Relaxed structures: CoSi on InP(110)

The contact is strained to fit the semiconductor's face, in one or more orientations, and the learned potential PET-MAD chose the terminations. DFT then relaxed each cell, with the semiconductor's middle held.

A periodic cell with two interfaces (Co56In40P41Si55), relaxed in r2SCAN:
192
Lattice="0 5.9036 0 -12.5235 0 0 -0.5566 0.4187 43.7042" pbc="T T T"
P -10.436 1.476 1.044
P -6.262 1.476 1.044
P -2.087 1.476 1.044
In -12.523 5.904 1.044
In -8.349 5.904 1.044
In -4.175 5.904 1.044
In -10.436 2.952 3.131
In -6.262 2.952 3.131
In -2.087 2.952 3.131
P -12.523 4.428 3.131
P -8.349 4.428 3.131
P -4.175 4.428 3.131
P -10.436 1.476 5.218
P -6.262 1.476 5.218
P -2.087 1.476 5.218
In -12.523 5.904 5.218
In -8.349 5.904 5.218
In -4.174 5.904 5.218
In -2.063 2.938 7.318
In -6.254 2.985 7.264
P -12.496 4.424 7.315
P -8.365 4.416 7.283
P -4.147 4.411 7.289
In -10.429 2.914 7.353
P -6.247 1.45 9.263
P -2.068 1.406 9.375
In -12.454 5.901 9.409
In -8.33 5.886 9.367
In -4.194 5.874 9.378
P -10.391 1.527 9.527
In -2.13 2.901 11.421
P -4.226 4.328 11.437
In -6.287 2.782 11.45
P -12.514 4.357 11.472
P -8.17 4.535 11.514
In -10.277 3.049 11.692
In -7.15 0.546 13.091
In -0.534 5.824 13.453
P -2.429 1.639 13.61
In -4.147 5.612 13.645
P -9.513 1.61 13.779
P -6.728 3.628 14.467
P -10.245 5.491 14.464
Co -5.936 5.479 15.558
Co -9.018 2.539 15.732
Co -2.729 2.49 15.658
Si -8.231 4.659 15.743
Co -12.086 5.497 15.748
Si -4.887 1.643 15.78
Si -11.216 1.672 15.831
Si -1.737 4.529 15.754
Si -4.327 3.966 16.439
Si -7.493 1.019 16.533
Si -1.252 0.993 16.528
Co -6.467 3.125 16.598
Si -10.68 3.929 16.619
Co -3.377 6.024 16.632
Co -9.65 0.182 16.66
Co -0.245 3.08 16.699
Co -5.619 1.002 17.884
Co -2.49 3.943 17.911
Co -8.737 3.979 17.909
Co -11.88 1.024 17.986
Si -9.679 1.946 18.015
Si -3.397 1.91 17.966
Si -6.54 4.88 17.966
Si -0.29 4.897 17.993
Co -8.115 0.389 18.843
Si -7.124 2.488 18.805
Si -0.873 2.48 18.836
Co -4.981 3.327 18.831
Si -10.265 5.448 18.843
Si -3.995 5.42 18.792
Co -1.859 0.38 18.881
Co -11.239 3.354 18.891
Co -5.893 5.422 20.133
Si -11.231 1.557 20.237
Si -4.963 1.555 20.204
Co -9.016 2.475 20.153
Co -2.773 2.467 20.151
Si -8.089 4.514 20.22
Si -1.838 4.501 20.22
Co -12.162 5.419 20.175
Si -7.51 0.995 21.044
Si -4.384 3.942 21.035
Si -1.261 0.991 21.057
Co -6.521 3.087 21.072
Co -0.269 3.087 21.096
Si -10.647 3.95 21.066
Co -9.648 6.045 21.09
Co -3.403 6.036 21.078
Co -11.88 1.009 22.388
Co -5.614 1.004 22.37
Si -3.417 1.918 22.441
Co -8.741 3.96 22.377
Co -2.491 3.956 22.383
Si -6.54 4.871 22.44
Si -9.675 1.923 22.45
Si -0.289 4.874 22.451
Co -8.11 0.388 23.308
Co -1.861 0.388 23.318
Si -7.123 2.481 23.271
Si -0.868 2.483 23.282
Co -11.248 3.341 23.315
Co -4.986 3.337 23.31
Si -10.255 5.435 23.282
Si -3.997 5.432 23.273
Co -9.019 2.464 24.605
Co -2.765 2.465 24.611
Co -12.159 5.419 24.612
Co -5.885 5.417 24.61
Si -4.96 1.55 24.673
Si -11.225 1.553 24.672
Si -8.084 4.504 24.666
Si -1.835 4.505 24.677
Si -7.513 0.987 25.508
Si -1.25 0.992 25.507
Co -12.787 3.091 25.535
Co -6.513 3.08 25.529
Si -10.645 3.943 25.506
Si -4.383 3.944 25.507
Co -9.655 6.037 25.529
Co -3.387 6.035 25.549
Co -11.881 1.017 26.829
Co -5.616 1.005 26.839
Co -8.744 3.968 26.796
Co -2.496 3.958 26.842
Si -9.676 1.922 26.892
Si -3.426 1.915 26.899
Si -12.802 4.872 26.915
Si -6.553 4.862 26.914
Si -7.113 2.494 27.725
Si -0.851 2.51 27.72
Si -10.246 5.429 27.73
Co -8.137 0.35 27.767
Co -1.847 0.381 27.802
Co -11.249 3.34 27.796
Co -4.986 3.328 27.788
Si -4.001 5.434 27.754
Co -8.968 2.491 28.971
Co -2.742 2.462 29.038
Co -12.12 5.423 29.047
Co -5.897 5.418 29.058
Si -11.185 1.575 29.157
Si -4.954 1.551 29.21
Si -1.863 4.482 29.199
Si -8.056 4.513 29.365
P -1.165 1 29.844
Si -7.47 1.02 29.868
Si -10.45 3.957 29.988
Si -4.335 3.985 29.964
Co -9.643 6.085 29.992
Co -3.314 6.067 29.98
Co -6.428 3.039 30.063
Co -12.859 3.058 30.104
In -2.532 2.394 31.684
P -11.343 2.832 31.773
In -0.499 5.201 31.789
P -10.759 0.754 31.857
P -6.496 2.105 32.096
In -4.669 6.144 32.129
In -8.378 0.356 32.416
In -2.661 3.334 34.348
In -11.057 3.497 34.285
P -4.709 4.853 34.328
In -6.712 3.284 34.364
P -8.788 4.729 34.369
P -0.666 4.899 34.353
P -10.966 1.923 36.331
In -8.897 0.4 36.388
In -4.718 0.397 36.416
In -0.547 0.477 36.419
P -6.799 1.844 36.436
P -2.661 1.884 36.421
In -10.993 3.37 38.486
In -6.818 3.37 38.486
In -2.644 3.37 38.486
P -8.906 4.846 38.486
P -4.731 4.846 38.486
P -0.557 4.846 38.486
In -8.906 0.419 40.573
In -4.731 0.419 40.573
In -0.557 0.419 40.573
P -10.993 1.895 40.573
P -6.818 1.895 40.573
P -2.644 1.895 40.573
In -10.993 3.37 42.661
In -6.818 3.37 42.661
In -2.644 3.37 42.661
P -8.906 4.846 42.661
P -4.731 4.846 42.661
P -0.557 4.846 42.661
